Relaxed structures: Fm-3m Cu(100) on Cmcm ZrTe5(010)

17 cells of Cu(100) on 2 of ZrTe5(010), with [01-2] along [100]; the film is strained by +3.8% and −2.2% in the plane and −0.8% along its normal. The learned potential PET-MAD placed the film on the substrate, for up to three pairs of terminations. DFT then relaxed up to 6 Å on each side of the interface, with the rest of the substrate held and the rest of the film rigid, and the same atoms of each slab alone.

The interface (Cu119Te40Zr8), relaxed in r2SCAN+rVV10:
167
Lattice="8.0318 0 0 0 13.6843 0 0 0 38.4" pbc="T T F"
Te 2.003 2.036 6.743
Te 6.019 2.036 6.743
Te 2 4.793 6.734
Te 6.016 4.793 6.734
Te 4.014 10.272 8.14
Te 8.03 10.272 8.14
Zr 4.009 3.423 8.432
Zr 8.025 3.423 8.432
Te 2.003 7.713 8.828
Te 6.019 7.713 8.828
Te 2.001 12.814 8.831
Te 6.017 12.814 8.831
Te 4.013 0.89 10.009
Te 8.029 0.89 10.009
Te 4.011 5.956 10.004
Te 8.026 5.956 10.004
Zr 2.009 10.264 10.37
Zr 6.025 10.264 10.37
Te 2.003 3.431 10.657
Te 6.019 3.431 10.657
Te 0 8.884 12.06
Te 4.016 8.884 12.06
Te 0 11.642 12.06
Te 4.016 11.642 12.06
Te 0 2.042 14.114
Te 4.016 2.042 14.114
Te 0 4.8 14.114
Te 4.016 4.8 14.114
Zr 2.054 3.412 15.697
Zr 5.979 3.435 15.695
Te 2.059 10.201 15.703
Te 5.983 10.342 15.702
Te 0.013 7.702 16.195
Te 4.051 7.806 16.214
Te 3.985 12.74 16.224
Te 8.022 12.83 16.201
Te 1.999 1.039 17.349
Te 6.093 1.067 17.276
Te 1.945 5.789 17.266
Te 6.036 5.811 17.339
Zr 0.003 10.265 17.896
Zr 4.021 10.269 17.98
Te 4.021 3.43 18.08
Te 6.082 8.593 19.211
Te 1.953 11.937 19.214
Te 0.015 3.428 19.355
Te 2.008 8.36 19.423
Te 6.042 12.171 19.423
Cu 4.032 3.428 21.112
Cu 0.723 1.75 21.224
Cu 6.381 2.63 21.196
Cu 1.684 4.223 21.196
Cu 7.343 5.105 21.225
Cu 1.259 10.031 21.238
Cu 6.808 10.506 21.238
Cu 5.434 0.266 21.254
Cu 3.095 1.05 21.295
Cu 4.972 5.805 21.294
Cu 2.633 6.587 21.253
Cu 0.275 7.489 21.309
Cu 3.673 9.057 21.282
Cu 4.393 11.478 21.289
Cu 7.792 13.048 21.306
Cu 5.94 8.125 21.573
Cu 2.128 12.414 21.573
Cu 7.079 1.029 22.996
Cu 4.75 1.867 22.959
Cu 2.38 2.651 22.988
Cu 0.017 3.427 23.011
Cu 5.687 4.203 22.988
Cu 3.317 4.987 22.958
Cu 0.988 5.824 22.997
Cu 1.93 8.29 23.027
Cu 6.139 12.249 23.027
Cu 1.39 0.324 23.093
Cu 6.677 6.531 23.094
Cu 4.231 7.379 23.084
Cu 7.626 9.089 23.082
Cu 5.192 9.874 23.09
Cu 2.874 10.662 23.09
Cu 0.441 11.449 23.082
Cu 3.836 13.16 23.085
Cu 5.456 0.238 24.796
Cu 3.089 1.059 24.817
Cu 0.71 1.858 24.823
Cu 6.385 2.624 24.79
Cu 4.034 3.427 24.792
Cu 1.683 4.229 24.791
Cu 7.357 4.995 24.823
Cu 4.978 5.795 24.817
Cu 2.612 6.616 24.796
Cu 0.273 7.437 24.802
Cu 5.932 8.223 24.788
Cu 3.562 9.037 24.829
Cu 1.215 9.87 24.832
Cu 6.852 10.668 24.832
Cu 4.506 11.501 24.829
Cu 2.135 12.315 24.787
Cu 7.795 13.102 24.802
Cu 1.435 0.207 26.575
Cu 7.105 1.012 26.575
Cu 4.742 1.817 26.575
Cu 2.38 2.622 26.575
Cu 0.018 3.427 26.575
Cu 5.687 4.232 26.575
Cu 3.325 5.037 26.575
Cu 0.963 5.842 26.575
Cu 6.632 6.647 26.575
Cu 4.27 7.452 26.575
Cu 1.907 8.257 26.575
Cu 7.577 9.062 26.575
Cu 5.215 9.867 26.575
Cu 2.852 10.672 26.575
Cu 0.49 11.476 26.575
Cu 6.16 12.281 26.575
Cu 3.797 13.086 26.575
Cu 5.452 0.208 28.313
Cu 3.09 1.013 28.313
Cu 0.727 1.818 28.313
Cu 6.397 2.623 28.313
Cu 4.035 3.428 28.313
Cu 1.672 4.233 28.313
Cu 7.342 5.037 28.313
Cu 4.98 5.843 28.313
Cu 2.617 6.647 28.313
Cu 0.255 7.452 28.313
Cu 5.925 8.257 28.313
Cu 3.562 9.062 28.313
Cu 1.2 9.867 28.313
Cu 6.869 10.672 28.313
Cu 4.507 11.477 28.313
Cu 2.145 12.282 28.313
Cu 7.814 13.087 28.313
Cu 1.433 0.206 30.077
Cu 7.103 1.011 30.077
Cu 4.74 1.816 30.077
Cu 2.378 2.621 30.077
Cu 0.016 3.426 30.077
Cu 5.685 4.231 30.077
Cu 3.323 5.035 30.077
Cu 0.961 5.84 30.077
Cu 6.63 6.645 30.077
Cu 4.268 7.45 30.077
Cu 1.905 8.255 30.077
Cu 7.575 9.06 30.077
Cu 5.213 9.865 30.077
Cu 2.85 10.67 30.077
Cu 0.488 11.475 30.077
Cu 6.158 12.28 30.077
Cu 3.795 13.085 30.077
Cu 5.45 0.205 31.78
Cu 3.088 1.01 31.78
Cu 0.725 1.815 31.78
Cu 6.395 2.62 31.78
Cu 4.033 3.425 31.78
Cu 1.67 4.23 31.78
Cu 7.34 5.035 31.78
Cu 4.978 5.84 31.78
Cu 2.615 6.645 31.78
Cu 0.253 7.45 31.78
Cu 5.922 8.255 31.78
Cu 3.56 9.06 31.78
Cu 1.198 9.865 31.78
Cu 6.867 10.67 31.78
Cu 4.505 11.475 31.78
Cu 2.143 12.28 31.78
Cu 7.812 13.085 31.78

The strained slab of Fm-3m Cu(100) alone (Cu119), relaxed in r2SCAN+rVV10:
119
Lattice="8.0318 0 0 0 13.6843 0 0 0 24" pbc="T T F"
Cu 5.455 0.207 6.753
Cu 3.093 1.013 6.753
Cu 0.73 1.817 6.753
Cu 6.399 2.622 6.753
Cu 4.038 3.429 6.753
Cu 1.675 4.233 6.753
Cu 7.344 5.037 6.753
Cu 4.982 5.845 6.752
Cu 2.619 6.647 6.753
Cu 0.257 7.451 6.753
Cu 5.927 8.256 6.753
Cu 3.565 9.061 6.753
Cu 1.202 9.867 6.753
Cu 6.872 10.672 6.753
Cu 4.509 11.477 6.753
Cu 2.147 12.281 6.753
Cu 7.817 13.086 6.753
Cu 1.439 0.207 8.465
Cu 7.108 1.012 8.465
Cu 4.746 1.818 8.465
Cu 2.384 2.623 8.465
Cu 0.021 3.427 8.465
Cu 5.691 4.233 8.465
Cu 3.329 5.038 8.465
Cu 0.966 5.842 8.466
Cu 6.635 6.646 8.466
Cu 4.273 7.452 8.466
Cu 1.911 8.257 8.465
Cu 7.58 9.062 8.465
Cu 5.218 9.867 8.465
Cu 2.856 10.672 8.465
Cu 0.494 11.477 8.465
Cu 6.163 12.281 8.466
Cu 3.801 13.087 8.465
Cu 5.455 0.208 10.238
Cu 3.092 1.013 10.238
Cu 0.73 1.817 10.238
Cu 6.399 2.623 10.238
Cu 4.037 3.427 10.238
Cu 1.675 4.232 10.238
Cu 7.345 5.037 10.238
Cu 4.982 5.842 10.238
Cu 2.62 6.647 10.238
Cu 0.258 7.452 10.238
Cu 5.927 8.257 10.238
Cu 3.565 9.063 10.238
Cu 1.202 9.867 10.238
Cu 6.872 10.672 10.238
Cu 4.51 11.477 10.238
Cu 2.147 12.282 10.238
Cu 7.817 13.087 10.238
Cu 1.439 0.208 12.001
Cu 7.109 1.013 12.001
Cu 4.746 1.818 12.001
Cu 2.384 2.623 12.001
Cu 0.022 3.428 12.001
Cu 5.691 4.232 12.001
Cu 3.329 5.037 12.001
Cu 0.967 5.842 12.001
Cu 6.636 6.647 12.001
Cu 4.274 7.452 12.001
Cu 1.911 8.257 12.001
Cu 7.581 9.062 12.001
Cu 5.219 9.867 12.001
Cu 2.856 10.672 12.001
Cu 0.494 11.477 12.001
Cu 6.163 12.282 12.001
Cu 3.801 13.087 12.001
Cu 5.456 0.208 13.739
Cu 3.094 1.013 13.739
Cu 0.731 1.818 13.739
Cu 6.401 2.623 13.739
Cu 4.038 3.428 13.739
Cu 1.676 4.233 13.739
Cu 7.346 5.038 13.739
Cu 4.984 5.843 13.739
Cu 2.621 6.648 13.739
Cu 0.259 7.453 13.739
Cu 5.928 8.258 13.739
Cu 3.566 9.063 13.739
Cu 1.204 9.868 13.739
Cu 6.873 10.673 13.739
Cu 4.511 11.478 13.739
Cu 2.149 12.283 13.739
Cu 7.818 13.088 13.739
Cu 1.437 0.206 15.503
Cu 7.106 1.011 15.503
Cu 4.744 1.816 15.503
Cu 2.382 2.621 15.503
Cu 0.02 3.426 15.503
Cu 5.689 4.231 15.503
Cu 3.327 5.036 15.503
Cu 0.965 5.841 15.503
Cu 6.634 6.646 15.503
Cu 4.272 7.451 15.503
Cu 1.909 8.256 15.503
Cu 7.579 9.061 15.503
Cu 5.217 9.866 15.503
Cu 2.854 10.671 15.503
Cu 0.492 11.476 15.503
Cu 6.162 12.281 15.503
Cu 3.799 13.086 15.503
Cu 5.454 0.206 17.206
Cu 3.092 1.011 17.206
Cu 0.729 1.816 17.206
Cu 6.399 2.621 17.206
Cu 4.037 3.426 17.206
Cu 1.674 4.231 17.206
Cu 7.344 5.035 17.206
Cu 4.981 5.84 17.206
Cu 2.619 6.645 17.206
Cu 0.257 7.45 17.206
Cu 5.926 8.255 17.206
Cu 3.564 9.06 17.206
Cu 1.202 9.865 17.206
Cu 6.871 10.67 17.206
Cu 4.509 11.475 17.206
Cu 2.147 12.28 17.206
Cu 7.816 13.085 17.206
